Relaxed point defects in LaPr3Ga4O12 (Pm)

Each is one defect in a periodic cell, named by the atoms that it adds and removes. Nearby atoms may have rearranged, and its site needn't be the most stable one. Unless it was free, the lattice is the bulk crystal's, which may come from another functional.

Ga in place of one O atom (Ga17La4O47Pr12, charge +3), loosely relaxed in r2SCAN:
80
Lattice="-10.9791 0 0.0022 -5.4865 7.7648 -5.5011 -5.4865 -7.7648 -5.5011" pbc="T T T"
O -14.964 -1.651 -9.662
O -20.479 -1.7 -9.633
O -14.894 1.718 -9.595
O -20.468 1.454 -9.549
Ga -16.52 -1.906 -8.535
O -11.542 -0.127 -8.467
O -16.846 0.008 -8.518
Ga -11.058 -1.993 -8.403
Ga -16.469 1.924 -8.413
Ga -11.004 1.633 -8.306
Pr -13.89 -0.075 -8.232
Pr -8.259 -0.094 -8.222
O -18.117 -2.222 -7.328
O -12.468 2.269 -7.234
O -12.634 -5.398 -7.124
O -12.633 -2.37 -7.123
O -17.96 2.128 -7.134
O -15.354 -1.753 -6.899
O -9.845 -1.686 -6.864
O -9.767 1.51 -6.865
O -15.238 1.639 -6.914
Pr -16.729 -3.885 -6.363
Pr -11.039 -3.884 -5.864
O -13.42 -0.041 -5.776
Pr -16.503 3.88 -5.769
Pr -11.061 3.881 -5.789
O -8.67 3.88 -5.771
Ga -8.286 -5.796 -5.681
Ga -8.287 -1.974 -5.681
O -7.83 -0.093 -5.679
Ga -13.745 1.909 -5.706
Ga -8.264 1.896 -5.664
O -14.121 3.88 -5.684
Ga -13.746 5.852 -5.706
Ga -8.265 5.864 -5.665
Ga -13.852 -5.778 -5.586
O -8.588 -3.885 -5.588
Ga -13.852 -1.99 -5.586
La -11.037 -7.682 -5.518
La -11.035 -0.088 -5.517
La -16.439 0.036 -5.527
La -16.437 7.723 -5.526
O -14.591 -3.885 -5.144
O -12.247 2.195 -4.521
O -12.249 5.565 -4.52
O -12.254 -5.47 -4.426
O -6.475 -5.299 -4.42
O -6.475 -2.47 -4.419
O -12.256 -2.3 -4.426
O -6.78 2.299 -4.436
O -6.781 5.462 -4.436
O -9.476 1.647 -4.159
O -9.409 -1.723 -4.095
O -14.991 1.695 -4.131
O -14.983 -1.458 -4.049
Ga -5.179 -3.884 -3.71
Pr -13.793 3.88 -3.231
Pr -8.241 3.881 -3.184
O -10.669 3.88 -3.135
Pr -8.32 -3.884 -3.026
O -11.36 -0.012 -3.017
O -6.057 0.123 -2.967
Ga -11.034 1.902 -3.034
Pr -13.432 -3.885 -2.893
Ga -10.984 -1.929 -2.913
Ga -5.571 1.989 -2.902
O -5.157 3.88 -2.86
O -10.723 -3.885 -2.775
Ga -5.518 -1.637 -2.804
Pr -8.404 0.07 -2.73
Pr -2.773 0.089 -2.72
O -12.632 2.218 -1.828
O -6.981 -2.274 -1.733
O -12.473 -2.133 -1.632
O -9.751 -1.643 -1.414
O -4.281 -1.514 -1.364
O -9.87 1.748 -1.397
O -4.359 1.681 -1.362
O -7.934 0.037 -0.276
O -2.342 0.088 -0.178

Ga in place of one O atom (Ga17La4O47Pr12, charge +5), loosely relaxed in r2SCAN:
80
Lattice="-10.9791 0 0.0022 -5.4865 7.7648 -5.5011 -5.4865 -7.7648 -5.5011" pbc="T T T"
O -15.008 -1.608 -9.671
O -20.497 -1.587 -9.569
O -20.26 1.64 -9.49
O -14.938 1.724 -9.524
Ga -16.527 -1.932 -8.529
Ga -11.037 -1.976 -8.399
O -11.448 -0.078 -8.431
O -16.884 -0.038 -8.44
Ga -10.851 1.655 -8.447
Ga -16.589 1.856 -8.422
Pr -13.836 -0.048 -8.297
Pr -8.257 -0.09 -8.125
Pr -14.422 3.881 -7.962
O -12.292 2.627 -7.697
O -18.057 -2.298 -7.282
O -12.525 -2.296 -7.175
O -18.055 2.061 -7.144
O -15.264 -1.704 -6.928
O -15.249 1.776 -6.888
O -9.759 -1.85 -6.814
O -9.837 1.651 -6.846
Pr -16.35 -3.885 -6.278
Pr -11.082 -3.883 -5.875
O -13.38 0.047 -5.872
Pr -11.02 3.881 -5.784
Ga -13.745 -5.836 -5.662
Ga -13.746 -1.933 -5.662
O -8.6 3.88 -5.661
Pr -5.791 3.882 -5.687
Ga -8.233 -5.753 -5.598
Ga -8.232 -2.016 -5.599
O -7.884 -0.116 -5.634
La -16.466 0.011 -5.591
Ga -8.309 1.901 -5.649
O -14.215 3.88 -5.57
Ga -8.31 5.858 -5.649
La -10.99 -7.668 -5.519
O -14.101 -3.885 -5.526
La -10.989 -0.102 -5.52
Ga -13.858 1.874 -5.525
Ga -13.859 5.887 -5.526
O -8.293 -3.885 -4.997
O -6.267 -5.473 -4.662
O -6.266 -2.299 -4.662
O -12.256 2.224 -4.579
O -12.259 5.535 -4.578
O -12.179 -5.584 -4.496
O -12.181 -2.185 -4.496
O -6.818 2.204 -4.413
O -6.819 5.558 -4.412
O -9.519 1.604 -4.168
O -15.009 1.584 -4.068
O -9.453 -1.729 -4.024
O -14.775 -1.642 -3.99
Ga -6.703 -3.885 -3.757
Pr -13.535 -3.885 -3.105
Pr -13.785 3.88 -3.133
O -10.62 3.879 -3.121
Pr -8.191 3.882 -3.106
Ga -11.041 1.926 -3.028
O -5.182 3.88 -2.978
Ga -11.103 -1.861 -2.921
Ga -5.366 -1.659 -2.946
O -11.398 0.034 -2.94
O -5.962 0.074 -2.93
Ga -5.55 1.972 -2.899
O -11.128 -3.885 -2.781
Pr -8.349 0.039 -2.795
Pr -2.771 0.085 -2.624
O -6.809 -2.629 -2.195
O -12.572 2.293 -1.782
O -7.04 2.293 -1.676
O -12.568 -2.066 -1.642
O -9.761 -1.779 -1.388
O -9.778 1.699 -1.426
O -4.351 -1.656 -1.346
O -4.275 1.846 -1.311
O -7.892 -0.051 -0.37
La -10.98 -0.018 -0.091
O -2.399 0.111 -0.133

Ga in place of one O atom (Ga17La4O47Pr12, charge -1), loosely relaxed in r2SCAN:
80
Lattice="-10.9791 0 0.0022 -5.4865 7.7648 -5.5011 -5.4865 -7.7648 -5.5011" pbc="T T T"
O -20.441 -1.646 -9.586
O -14.939 -1.623 -9.597
O -20.325 1.409 -9.643
O -14.955 1.673 -9.563
Ga -16.499 -1.945 -8.472
O -16.892 -0.004 -8.467
O -11.457 -0.032 -8.495
Ga -11.017 -1.951 -8.437
Ga -16.507 1.936 -8.38
Pr -8.276 -0.07 -8.167
Pr -13.818 0.017 -8.233
Ga -10.963 1.769 -8.244
O -18.055 -2.257 -7.272
O -12.535 -2.241 -7.243
O -18.088 2.222 -7.228
O -12.694 2.194 -7.192
O -15.304 -1.692 -6.895
O -9.804 -1.668 -6.866
O -9.761 1.4 -6.773
O -15.377 1.627 -6.817
Pr -16.507 -3.89 -6.073
Pr -11.095 -3.885 -5.936
O -13.341 -0.012 -5.832
Pr -16.558 3.88 -5.849
Pr -11.126 3.88 -5.818
Ga -13.757 -5.843 -5.674
Ga -8.268 -5.782 -5.659
O -14.043 -3.884 -5.726
Ga -8.266 -1.995 -5.658
Ga -13.757 -1.925 -5.673
O -7.832 -0.055 -5.659
Ga -13.802 1.917 -5.659
Ga -8.272 1.926 -5.654
Ga -13.802 5.841 -5.66
Ga -8.27 5.837 -5.653
O -8.768 -3.888 -5.636
O -14.2 3.879 -5.551
O -8.747 3.883 -5.622
La -5.467 -7.706 -5.476
La -10.997 -0.087 -5.454
La -5.469 -0.064 -5.478
La -11.002 -7.679 -5.445
O -12.166 -5.504 -4.487
O -6.768 -5.418 -4.527
O -6.767 -2.377 -4.519
O -12.168 -2.266 -4.487
O -12.239 2.22 -4.483
O -6.745 2.286 -4.476
O -12.241 5.54 -4.48
O -6.745 5.475 -4.473
O -9.467 -1.683 -4.065
O -14.837 -1.398 -4.145
O -14.952 1.642 -4.083
O -9.45 1.62 -4.098
Ga -5.229 -3.87 -3.343
Pr -13.55 -3.886 -3.221
Pr -8.281 -3.888 -3.118
Pr -13.742 3.881 -3.123
Pr -8.234 3.88 -3.112
O -11.398 -0.001 -2.972
O -5.978 0.031 -2.997
Ga -11.012 1.941 -2.975
O -10.612 3.88 -3.019
Ga -11.02 -1.942 -2.882
Ga -5.531 1.946 -2.936
O -5.13 3.88 -2.876
O -10.657 -3.886 -2.781
Ga -5.459 -1.755 -2.725
Pr -8.337 -0.025 -2.732
Pr -2.78 0.07 -2.667
O -12.571 2.249 -1.778
O -12.599 -2.228 -1.728
O -7.202 -2.202 -1.688
O -7.05 2.237 -1.742
O -9.819 1.687 -1.396
O -4.321 1.661 -1.362
O -9.888 -1.635 -1.319
O -4.267 -1.384 -1.265
O -7.861 0.007 -0.328
O -2.338 0.045 -0.158

Ga in place of one O atom (Ga17La4O47Pr12, charge -3), loosely relaxed in r2SCAN:
80
Lattice="-10.9791 0 0.0022 -5.4865 7.7648 -5.5011 -5.4865 -7.7648 -5.5011" pbc="T T T"
O -14.745 -1.785 -9.609
O -20.437 -1.665 -9.609
O -20.435 1.666 -9.608
O -14.744 1.784 -9.609
Ga -16.493 -2.088 -8.56
O -11.461 0 -8.594
Ga -16.497 2.088 -8.557
Ga -11.059 -1.939 -8.477
Ga -11.059 1.939 -8.477
Ga -17.012 -0.001 -8.342
Pr -13.986 0.001 -8.133
Pr -8.61 0 -8.081
O -12.552 -2.249 -7.255
O -12.553 2.249 -7.255
O -7.146 -2.484 -7.154
O -7.146 2.484 -7.155
O -9.901 -1.711 -6.83
O -9.902 1.71 -6.829
O -15.23 -1.721 -6.743
O -15.231 1.722 -6.742
Pr -16.533 -3.839 -5.89
Pr -11.041 -3.843 -5.948
Pr -16.533 3.84 -5.89
Pr -11.041 3.844 -5.949
Ga -13.753 -5.82 -5.666
Ga -8.234 -5.794 -5.684
Ga -8.278 -1.98 -5.672
O -13.339 0 -5.682
Ga -8.278 1.979 -5.672
Ga -13.753 5.819 -5.666
Ga -8.234 5.794 -5.685
O -14.189 -3.896 -5.635
Ga -13.738 -1.96 -5.644
O -8.005 0 -5.643
Ga -13.738 1.96 -5.643
O -14.189 3.896 -5.635
O -8.717 -3.867 -5.533
La -10.99 0 -5.469
La -5.532 0 -5.51
O -8.717 3.866 -5.535
O -6.646 -5.477 -4.551
O -12.25 -5.251 -4.565
O -12.251 5.25 -4.564
O -6.648 5.477 -4.551
O -12.192 -2.248 -4.491
O -6.729 -2.231 -4.46
O -12.191 2.248 -4.492
O -6.728 2.232 -4.461
O -9.473 -1.642 -4.089
O -9.471 1.642 -4.088
O -14.911 -1.668 -4.036
O -14.91 1.668 -4.035
Pr -13.743 -3.86 -3.154
Pr -13.743 3.861 -3.153
Pr -8.218 -3.895 -3.127
Pr -8.217 3.894 -3.127
O -11.443 0 -2.988
O -5.146 -3.881 -2.895
Ga -11.012 -1.94 -2.921
Ga -5.521 -1.937 -2.924
O -5.909 0 -2.932
Ga -11.012 1.94 -2.921
Ga -5.521 1.937 -2.924
O -5.147 3.881 -2.895
O -10.575 -3.845 -2.828
Pr -8.295 0 -2.767
O -10.574 3.845 -2.828
Pr -2.843 0 -2.723
O -12.564 -2.244 -1.754
O -12.565 2.243 -1.754
O -7.061 -2.242 -1.739
O -7.062 2.242 -1.74
O -4.317 -1.688 -1.359
O -9.816 -1.629 -1.378
O -9.816 1.629 -1.377
O -4.318 1.689 -1.359
O -7.908 0 -0.367
O -2.388 0 -0.317
La -10.99 0.001 -0.023
La -5.529 0.001 -0.038

Ga in place of one O atom (Ga17La4O47Pr12, charge +2, atomic moments summing to 0.9 μB), loosely relaxed in r2SCAN:
80
Lattice="-10.9791 0 0.0022 -5.4865 7.7648 -5.5011 -5.4865 -7.7648 -5.5011" pbc="T T T"
O -20.472 -1.714 -9.634
O -14.947 -1.657 -9.644
O -20.447 1.342 -9.613
O -14.924 1.707 -9.591
Ga -16.509 -1.915 -8.527
O -11.523 -0.109 -8.459
O -16.858 -0.001 -8.51
Ga -11.056 -1.986 -8.401
Ga -16.482 1.918 -8.409
Ga -10.965 1.676 -8.326
Pr -13.868 -0.052 -8.24
Pr -8.268 -0.116 -8.208
O -18.106 -2.244 -7.336
O -12.503 2.265 -7.236
O -12.63 -5.401 -7.127
O -12.628 -2.367 -7.127
O -17.966 2.131 -7.133
O -15.344 -1.76 -6.901
O -9.83 -1.691 -6.863
O -15.252 1.644 -6.909
O -9.745 1.451 -6.85
Pr -16.704 -3.889 -6.29
Pr -11.046 -3.884 -5.86
O -13.385 -0.025 -5.818
Pr -16.502 3.881 -5.773
Pr -11.082 3.882 -5.804
O -8.688 3.881 -5.786
Ga -8.255 -5.782 -5.653
Ga -8.255 -1.99 -5.654
O -7.828 -0.092 -5.665
Ga -13.743 1.912 -5.711
Ga -8.264 1.885 -5.665
O -14.129 3.88 -5.68
Ga -13.744 5.849 -5.711
Ga -8.264 5.875 -5.664
Ga -13.849 -5.799 -5.586
O -8.653 -3.885 -5.602
Ga -13.849 -1.971 -5.585
La -11.024 -7.675 -5.515
La -11.024 -0.09 -5.521
La -16.436 0.025 -5.522
O -14.584 -3.884 -5.101
O -6.599 -5.348 -4.498
O -6.588 -2.437 -4.491
O -12.236 2.208 -4.525
O -12.238 5.552 -4.522
O -12.259 -5.475 -4.429
O -12.259 -2.295 -4.429
O -6.777 2.298 -4.439
O -6.778 5.463 -4.438
O -9.434 -1.713 -4.09
O -14.96 -1.347 -4.11
O -14.984 1.709 -4.132
O -9.46 1.652 -4.144
Ga -5.207 -3.877 -3.573
Pr -13.811 3.88 -3.226
Pr -8.23 3.881 -3.189
O -10.659 3.879 -3.114
Pr -8.338 -3.886 -3.044
O -11.37 -0.005 -3.013
O -6.039 0.107 -2.961
Ga -11.023 1.909 -3.029
Pr -13.413 -3.886 -2.894
Ga -10.996 -1.923 -2.91
Ga -5.569 1.983 -2.901
O -5.166 3.881 -2.862
O -10.73 -3.885 -2.78
Ga -5.476 -1.673 -2.815
Pr -8.383 0.047 -2.738
Pr -2.78 0.111 -2.705
O -12.622 2.237 -1.838
O -7.019 -2.267 -1.735
O -12.479 -2.135 -1.633
O -9.766 -1.649 -1.408
O -4.345 1.687 -1.361
O -9.859 1.754 -1.4
O -4.259 -1.447 -1.343
O -7.899 0.021 -0.317
O -2.342 0.084 -0.164
La -10.951 -0.031 -0.02

Ga in place of one O atom (Ga17La4O47Pr12, charge +4, atomic moments summing to 0.7 μB), loosely relaxed in r2SCAN:
80
Lattice="-10.9791 0 0.0022 -5.4865 7.7648 -5.5011 -5.4865 -7.7648 -5.5011" pbc="T T T"
O -14.974 -1.664 -9.663
O -20.496 -1.682 -9.635
O -14.866 1.729 -9.597
O -20.431 1.567 -9.494
Ga -16.524 -1.893 -8.53
O -11.552 -0.117 -8.488
O -16.836 0.016 -8.517
Ga -11.074 -1.989 -8.418
Ga -16.445 1.928 -8.416
Ga -11.012 1.629 -8.284
Pr -13.897 -0.091 -8.24
Pr -8.255 -0.065 -8.238
O -18.143 -2.205 -7.325
O -12.443 2.3 -7.21
O -12.649 -5.404 -7.13
O -12.648 -2.365 -7.13
O -17.942 2.107 -7.126
O -15.374 -1.765 -6.884
O -9.879 -1.679 -6.873
O -9.777 1.533 -6.853
O -15.224 1.627 -6.921
Pr -16.798 -3.885 -6.393
Pr -11.048 -3.885 -5.882
O -13.444 -0.048 -5.756
Pr -16.505 3.88 -5.753
O -8.668 3.881 -5.784
Ga -8.353 -5.814 -5.726
Ga -8.352 -1.956 -5.724
O -7.836 -0.1 -5.684
Ga -13.757 1.911 -5.7
Ga -8.266 1.904 -5.667
O -14.126 3.88 -5.671
Pr -11.065 3.88 -5.73
Ga -13.756 5.848 -5.7
Ga -8.267 5.857 -5.667
Ga -13.844 -5.782 -5.594
O -8.545 -3.885 -5.604
Ga -13.843 -1.987 -5.595
La -11.059 -7.694 -5.51
La -11.058 -0.075 -5.51
La -16.445 0.035 -5.535
O -14.588 -3.885 -5.167
O -12.268 2.18 -4.5
O -12.27 5.58 -4.499
O -12.229 -5.47 -4.441
O -12.231 -2.3 -4.441
O -6.793 2.293 -4.436
O -6.794 5.468 -4.436
O -6.375 -5.235 -4.345
O -6.378 -2.531 -4.347
O -9.486 1.661 -4.161
O -9.381 -1.734 -4.096
O -15.008 1.676 -4.133
O -14.947 -1.573 -3.994
Ga -5.055 -3.881 -3.865
Pr -13.829 3.88 -3.249
Pr -8.246 3.88 -3.187
O -10.701 3.88 -3.147
Pr -8.294 -3.885 -3.033
O -11.349 -0.02 -3.016
O -6.067 0.114 -2.987
Ga -11.038 1.89 -3.029
Pr -13.344 -3.885 -2.885
Ga -10.958 -1.933 -2.916
Ga -5.587 1.984 -2.917
O -5.172 3.88 -2.87
O -10.723 -3.885 -2.761
Ga -5.527 -1.632 -2.781
Pr -8.412 0.087 -2.738
Pr -2.768 0.059 -2.738
O -12.657 2.201 -1.826
O -6.956 -2.306 -1.708
O -12.454 -2.113 -1.625
O -9.736 -1.633 -1.42
O -4.29 -1.535 -1.352
O -4.393 1.674 -1.372
O -9.89 1.76 -1.382
O -7.958 0.043 -0.256
O -2.348 0.095 -0.183
La -10.958 -0.04 -0.033

Ga in place of one O atom (Ga17La4O47Pr12, charge -2, atomic moments summing to 0.7 μB), loosely relaxed in r2SCAN:
80
Lattice="-10.9791 0 0.0022 -5.4865 7.7648 -5.5011 -5.4865 -7.7648 -5.5011" pbc="T T T"
O -14.765 -1.762 -9.618
O -20.428 -1.662 -9.605
O -20.426 1.663 -9.604
O -14.763 1.762 -9.617
Ga -16.497 -2.111 -8.591
O -11.456 0 -8.581
Ga -16.497 2.11 -8.591
Ga -11.049 -1.94 -8.476
Ga -11.049 1.941 -8.476
Ga -16.945 0 -8.236
Pr -13.907 0 -8.162
Pr -8.575 0.001 -8.108
O -12.559 -2.234 -7.259
O -12.561 2.234 -7.26
O -7.16 -2.48 -7.169
O -7.161 2.478 -7.17
O -15.252 -1.677 -6.77
O -9.893 -1.662 -6.844
O -15.254 1.678 -6.769
O -9.895 1.662 -6.843
Pr -16.544 -3.833 -5.897
Pr -11.053 -3.823 -5.943
Pr -16.545 3.832 -5.898
Pr -11.053 3.824 -5.943
Ga -13.758 -5.814 -5.674
Ga -8.235 -5.786 -5.688
Ga -8.279 -1.969 -5.676
Ga -13.756 -1.948 -5.659
O -13.341 0 -5.691
Ga -13.756 1.948 -5.658
Ga -8.28 1.969 -5.675
Ga -13.758 5.813 -5.674
Ga -8.236 5.786 -5.688
O -14.195 -3.882 -5.641
O -7.99 0 -5.646
O -14.196 3.882 -5.641
O -8.729 -3.863 -5.54
La -10.993 0 -5.451
O -8.729 3.863 -5.54
La -5.524 0 -5.427
O -12.25 -5.272 -4.569
O -12.252 5.272 -4.568
O -6.653 -5.472 -4.544
O -12.207 -2.241 -4.488
O -6.727 -2.235 -4.461
O -12.206 2.241 -4.489
O -6.726 2.234 -4.462
O -6.654 5.472 -4.543
O -9.475 -1.637 -4.091
O -9.474 1.637 -4.09
O -14.927 -1.659 -4.046
O -14.925 1.659 -4.044
Pr -13.751 -3.849 -3.157
Pr -13.751 3.849 -3.157
Pr -8.21 -3.891 -3.132
Pr -8.21 3.891 -3.132
O -11.438 0 -2.97
O -5.146 -3.885 -2.874
Ga -11.012 -1.937 -2.921
Ga -5.525 -1.944 -2.915
O -5.918 0 -2.907
Ga -11.012 1.938 -2.92
Ga -5.525 1.943 -2.915
O -5.146 3.885 -2.875
O -10.571 -3.839 -2.834
O -10.571 3.839 -2.833
Pr -8.302 0 -2.747
Pr -2.834 0 -2.727
O -12.56 -2.245 -1.749
O -7.067 -2.249 -1.739
O -12.562 2.245 -1.75
O -7.069 2.248 -1.74
O -4.316 -1.681 -1.363
O -9.806 -1.617 -1.376
O -9.807 1.617 -1.375
O -4.317 1.681 -1.362
O -7.865 0 -0.298
O -2.393 0 -0.308
La -5.479 0 -0.062
La -10.999 0 -0.029

Ga in place of one La atom (Ga17La3O48Pr12, charge -2), loosely relaxed in r2SCAN:
80
Lattice="-10.9791 0 0.0022 -5.4865 7.7648 -5.5011 -5.4865 -7.7648 -5.5011" pbc="T T T"
O -14.972 -1.638 -9.59
O -14.972 1.635 -9.591
O -20.353 -1.765 -9.521
O -20.352 1.761 -9.521
Ga -11.021 -1.915 -8.487
O -16.968 -0.001 -8.486
Ga -11.02 1.91 -8.488
Ga -16.517 -1.951 -8.427
Ga -16.518 1.949 -8.425
Pr -13.763 -0.002 -8.271
O -11.403 -0.002 -8.264
Pr -8.369 0.005 -8.276
O -18.033 -2.301 -7.213
O -12.556 -2.277 -7.213
O -18.033 2.3 -7.212
O -12.556 2.273 -7.213
O -9.803 -1.678 -6.866
O -15.302 -1.623 -6.879
O -15.301 1.621 -6.88
O -9.808 1.676 -6.862
Pr -16.566 -3.943 -5.871
Pr -11.058 -3.878 -5.907
Pr -16.568 3.933 -5.869
Pr -11.058 3.879 -5.908
O -13.37 -0.001 -5.779
O -7.869 -0.002 -5.809
Ga -13.791 -5.84 -5.65
Ga -8.253 -5.839 -5.652
Ga -8.269 -1.951 -5.678
Ga -13.764 -1.942 -5.676
Ga -13.765 1.941 -5.675
Ga -8.269 1.949 -5.679
Ga -13.79 5.838 -5.651
Ga -8.254 5.835 -5.651
O -14.193 -3.871 -5.614
O -8.694 -3.892 -5.58
La -10.976 -0.002 -5.576
O -14.193 3.87 -5.614
O -8.696 3.889 -5.579
La -16.468 0.005 -5.513
O -12.206 -5.481 -4.489
O -12.224 -2.282 -4.476
O -6.717 -2.261 -4.491
O -12.22 2.279 -4.479
O -6.719 2.26 -4.489
O -12.212 5.477 -4.485
O -6.804 -5.425 -4.405
O -6.805 5.422 -4.404
O -14.941 -1.615 -4.099
O -9.451 -1.627 -4.118
O -14.939 1.612 -4.096
O -9.451 1.623 -4.119
Pr -13.741 -3.887 -3.129
Pr -8.245 -3.862 -3.09
O -11.444 -0.001 -3.076
Pr -13.741 3.874 -3.13
Pr -8.246 3.856 -3.089
O -5.962 -0.002 -2.991
O -5.133 -3.871 -2.857
Ga -11.021 -1.929 -2.929
Ga -5.532 -1.942 -2.932
Ga -11.021 1.927 -2.929
Ga -5.531 1.939 -2.932
O -5.131 3.868 -2.856
O -10.615 -3.874 -2.841
O -10.617 3.873 -2.841
Pr -8.347 -0.001 -2.678
Pr -2.806 0.003 -2.67
O -12.573 -2.256 -1.725
O -7.072 -2.246 -1.718
O -7.069 2.243 -1.717
O -12.572 2.254 -1.726
O -9.769 -1.662 -1.42
O -4.334 -1.667 -1.378
O -9.766 1.661 -1.423
O -4.337 1.663 -1.374
Ga -10.955 -0.003 -0.235
O -7.853 -0.001 -0.192
O -2.558 -0.003 -0.23
La -5.455 -0.005 -0.005

Ga in place of one La atom (Ga17La3O48Pr12, charge -1, atomic moments summing to 0.8 μB), loosely relaxed in r2SCAN:
80
Lattice="-10.9791 0 0.0022 -5.4865 7.7648 -5.5011 -5.4865 -7.7648 -5.5011" pbc="T T T"
O -14.933 -1.576 -9.633
O -14.931 1.574 -9.633
O -20.345 -1.754 -9.494
O -20.343 1.752 -9.493
Ga -11.015 -1.904 -8.484
O -16.956 -0.001 -8.479
Ga -11.015 1.901 -8.484
Ga -16.499 -1.943 -8.437
Ga -16.498 1.941 -8.436
O -11.395 -0.001 -8.277
Pr -13.748 0 -8.22
Pr -8.364 -0.002 -8.238
O -18.029 -2.271 -7.208
O -12.554 -2.26 -7.21
O -18.031 2.269 -7.209
O -12.555 2.257 -7.211
O -15.287 -1.617 -6.896
O -15.288 1.613 -6.895
O -9.815 -1.68 -6.837
O -9.816 1.677 -6.837
Pr -16.579 -3.903 -5.871
Pr -11.061 -3.879 -5.897
Pr -16.578 3.899 -5.87
Pr -11.062 3.876 -5.897
O -7.9 -0.001 -5.757
Ga -8.218 -5.846 -5.676
Ga -13.77 -1.961 -5.68
Ga -8.282 -1.958 -5.663
O -13.375 -0.002 -5.721
Ga -13.77 1.958 -5.679
Ga -8.282 1.956 -5.663
Ga -8.218 5.843 -5.676
Ga -13.813 -5.858 -5.631
O -14.203 -3.905 -5.638
O -8.701 -3.898 -5.586
La -10.981 -0.001 -5.561
O -14.203 3.902 -5.638
O -8.702 3.895 -5.585
Ga -13.814 5.855 -5.631
La -16.49 0.001 -5.535
La -11 7.763 -5.499
O -12.19 -5.492 -4.491
O -12.234 -2.298 -4.478
O -6.736 -2.258 -4.478
O -12.232 2.295 -4.479
O -6.735 2.256 -4.478
O -12.192 5.49 -4.49
O -6.768 -5.427 -4.425
O -6.77 5.425 -4.423
O -14.966 -1.648 -4.125
O -9.457 -1.643 -4.064
O -14.965 1.645 -4.123
O -9.456 1.64 -4.064
Pr -13.751 -3.907 -3.126
Pr -8.209 -3.892 -3.113
Pr -13.751 3.904 -3.126
Pr -8.209 3.886 -3.114
O -11.468 -0.002 -3.036
O -5.954 -0.001 -3.007
Ga -11.042 -1.951 -2.933
Ga -5.534 -1.935 -2.927
Ga -11.042 1.948 -2.934
Ga -5.534 1.932 -2.928
O -10.575 -3.882 -2.829
O -5.147 -3.858 -2.821
Pr -2.844 -0.001 -2.773
O -10.576 3.88 -2.83
O -5.148 3.855 -2.821
Pr -8.327 -0.001 -2.701
O -12.571 -2.31 -1.743
O -7.116 -2.211 -1.721
O -7.116 2.208 -1.721
O -12.571 2.307 -1.744
O -4.295 -1.592 -1.378
O -4.297 1.589 -1.378
O -9.927 -1.523 -1.299
O -9.927 1.521 -1.299
Ga -11.024 -0.001 -0.445
O -2.155 -0.002 -0.342
O -7.872 -0.002 -0.207

Ga in place of one Pr atom (Ga17La4O48Pr11, charge -2), loosely relaxed in r2SCAN:
80
Lattice="-10.9791 0 0.0022 -5.4865 7.7648 -5.5011 -5.4865 -7.7648 -5.5011" pbc="T T T"
La -10.977 0.001 -10.983
La -16.508 0 -10.949
O -20.517 -1.655 -9.669
O -20.517 1.657 -9.669
O -14.952 -1.683 -9.605
O -14.951 1.683 -9.605
Ga -19.387 -0.001 -8.499
O -16.701 0 -8.464
Ga -16.544 -1.934 -8.403
Ga -11.019 -1.927 -8.414
O -11.484 0 -8.442
Ga -16.545 1.933 -8.403
Ga -11.02 1.927 -8.413
Pr -13.888 0.002 -8.217
O -12.59 -2.28 -7.235
O -12.591 2.28 -7.235
O -17.991 -2.33 -7.143
O -17.993 2.331 -7.144
O -9.922 -1.769 -6.788
O -15.298 -1.652 -6.845
O -15.301 1.652 -6.843
O -9.924 1.77 -6.786
Pr -11.066 -3.883 -5.89
Pr -11.066 3.883 -5.891
Pr -16.554 -3.9 -5.843
Pr -16.554 3.898 -5.844
Ga -13.775 -5.838 -5.678
Ga -8.29 -5.817 -5.672
Ga -13.768 -1.952 -5.665
Ga -8.292 -1.916 -5.725
O -13.348 0 -5.749
Ga -8.293 1.916 -5.724
Ga -13.768 1.952 -5.665
Ga -13.775 5.838 -5.678
Ga -8.29 5.817 -5.672
O -14.183 -3.897 -5.583
O -8.695 -3.892 -5.608
La -10.96 0.001 -5.564
La -5.558 -0.001 -5.559
O -14.185 3.897 -5.582
O -8.695 3.892 -5.608
O -7.925 0 -5.488
O -12.23 -5.509 -4.47
O -6.751 -5.506 -4.473
O -12.249 -2.306 -4.466
O -6.752 -2.282 -4.461
O -12.248 2.307 -4.467
O -6.751 2.282 -4.462
O -12.23 5.508 -4.469
O -6.751 5.506 -4.473
O -9.493 -1.675 -4.097
O -14.959 -1.631 -4.101
O -14.957 1.631 -4.1
O -9.491 1.675 -4.096
Pr -13.725 -3.934 -3.106
Pr -8.26 -3.876 -3.145
Pr -13.725 3.934 -3.106
Pr -8.259 3.874 -3.145
O -11.47 0 -3.038
O -5.954 0 -3.016
O -5.12 -3.872 -2.869
Ga -11.043 -1.948 -2.935
Ga -5.542 -1.94 -2.934
Ga -11.043 1.948 -2.935
Ga -5.541 1.939 -2.934
O -5.12 3.872 -2.868
O -10.624 -3.887 -2.826
Pr -8.339 0 -2.805
O -10.623 3.887 -2.824
Pr -2.86 0 -2.725
O -7.079 -2.275 -1.723
O -12.588 -2.244 -1.73
O -12.589 2.244 -1.73
O -7.08 2.275 -1.723
O -9.836 -1.621 -1.391
O -4.353 -1.616 -1.361
O -9.837 1.621 -1.39
O -4.353 1.615 -1.36
O -7.88 0 -0.338
O -2.408 0 -0.241
